Relaxed structures: Fm-3m Co2FeGa(100) on P-6m2 WC(10-10)

1 cell of Co2FeGa(100) on 2 of WC(10-10), with [01-1] along [1-213]; the film is strained by +2.8% and +0.2% in the plane and −1.7% along its normal. The learned potential PET-MAD placed the film on the substrate, for up to three pairs of terminations. DFT then relaxed up to 6 Å on each side of the interface, with the rest of the substrate held and the rest of the film rigid, and the same atoms of each slab alone.

The interface (10 C, 10 Co, 5 Fe, 5 Ga and 10 W atoms), relaxed in r2SCAN+rVV10:
40
Lattice="2.8329 2.9049 0 -2.8329 2.9049 0 0 0 38.4" pbc="T T F"
W -0.002 2.905 6.748
W 2.83 2.905 6.748
C 1.413 1.452 7.474
C 1.413 4.357 7.474
W -0.001 1.452 9.179
W -0.002 4.357 9.179
C -1.421 2.905 10.035
C 1.411 2.905 10.035
W 0 0 11.709
W 0 2.905 11.709
C -1.416 1.453 12.548
C 1.416 1.453 12.548
W 0 1.452 14.217
W 0 4.357 14.221
C -1.416 2.905 15.058
C 1.416 2.905 15.058
W 0 2.912 16.732
W 0 5.802 16.732
C -1.378 4.357 17.512
C 1.378 4.357 17.513
Ga 0 1.451 19.156
Fe 0 4.356 19.168
Co -1.416 2.904 20.562
Co 1.416 2.903 20.562
Fe 0 1.451 21.969
Ga 0 4.356 21.971
Co -1.417 2.903 23.358
Co 1.416 2.903 23.358
Ga 0 1.451 24.754
Fe 0 4.356 24.754
Co -1.417 2.903 26.144
Co 1.416 2.903 26.144
Fe 0 1.451 27.534
Ga 0 4.356 27.534
Co -1.417 2.903 28.924
Co 1.416 2.903 28.924
Ga 0 1.451 30.314
Fe 0 4.356 30.314
Co -1.417 2.903 31.704
Co 1.416 2.903 31.704

The strained slab of Fm-3m Co2FeGa(100) alone (10 Co, 5 Fe and 5 Ga atoms), relaxed in r2SCAN+rVV10:
20
Lattice="2.8329 2.9049 0 -2.8329 2.9049 0 0 0 25.6" pbc="T T F"
Ga 0.006 1.455 6.515
Fe -0.002 4.354 6.61
Co -1.417 2.901 7.845
Co 1.419 2.907 7.846
Fe 0 1.451 9.34
Ga -0.003 4.354 9.321
Co -1.417 2.902 10.689
Co 1.417 2.904 10.689
Ga 0 1.451 12.105
Fe 0 4.356 12.105
Co -1.416 2.904 13.495
Co 1.417 2.904 13.495
Fe 0 1.451 14.885
Ga 0 4.356 14.885
Co -1.416 2.904 16.275
Co 1.417 2.904 16.275
Ga 0 1.451 17.665
Fe 0 4.356 17.665
Co -1.416 2.904 19.055
Co 1.417 2.904 19.055

The interface (10 C, 10 Co, 5 Fe, 5 Ga and 10 W atoms), relaxed in r2SCAN+rVV10:
40
Lattice="2.8329 2.9049 0 -2.8329 2.9049 0 0 0 38.4" pbc="T T F"
W -0.002 2.905 6.823
W 2.83 2.905 6.823
C 1.413 1.452 7.549
C 1.413 4.357 7.549
W -0.001 1.452 9.254
W -0.002 4.357 9.254
C -1.421 2.905 10.11
C 1.411 2.905 10.11
W 0 0 11.784
W 0 2.905 11.784
C -1.416 1.453 12.622
C 1.416 1.453 12.622
W 0 1.452 14.297
W 0 4.357 14.297
C -1.416 2.905 15.145
C 1.417 2.905 15.146
W -2.832 2.905 16.819
W 0 2.905 16.819
C 1.417 1.454 17.638
C 1.417 4.355 17.638
Co 0.001 1.452 19.04
Co 0.001 4.357 19.04
Ga -1.415 2.904 20.452
Fe 1.418 2.904 20.481
Co 0.002 1.452 21.819
Co 0.002 4.357 21.819
Fe -1.414 2.904 23.236
Ga 1.419 2.904 23.239
Co 0.003 1.452 24.617
Co 0.003 4.356 24.617
Ga -1.414 2.904 26.007
Fe 1.419 2.904 26.007
Co 0.003 1.452 27.396
Co 0.003 4.356 27.396
Fe -1.414 2.904 28.786
Ga 1.419 2.904 28.786
Co 0.003 1.452 30.176
Co 0.003 4.356 30.176
Ga -1.414 2.904 31.566
Fe 1.419 2.904 31.566

The strained slab of Fm-3m Co2FeGa(100) alone (10 Co, 5 Fe and 5 Ga atoms), relaxed in r2SCAN+rVV10:
20
Lattice="2.8329 2.9049 0 -2.8329 2.9049 0 0 0 25.6" pbc="T T F"
Co 0.005 1.451 6.439
Co 0.005 4.355 6.439
Ga -1.412 2.903 7.885
Fe 1.421 2.903 7.967
Co 0.005 1.451 9.315
Co 0.005 4.356 9.315
Fe -1.412 2.903 10.713
Ga 1.421 2.903 10.726
Co 0.005 1.451 12.105
Co 0.005 4.356 12.105
Ga -1.411 2.903 13.495
Fe 1.421 2.903 13.495
Co 0.005 1.451 14.885
Co 0.005 4.356 14.885
Fe -1.411 2.903 16.275
Ga 1.421 2.903 16.275
Co 0.005 1.451 17.665
Co 0.005 4.356 17.665
Ga -1.411 2.903 19.055
Fe 1.421 2.903 19.055
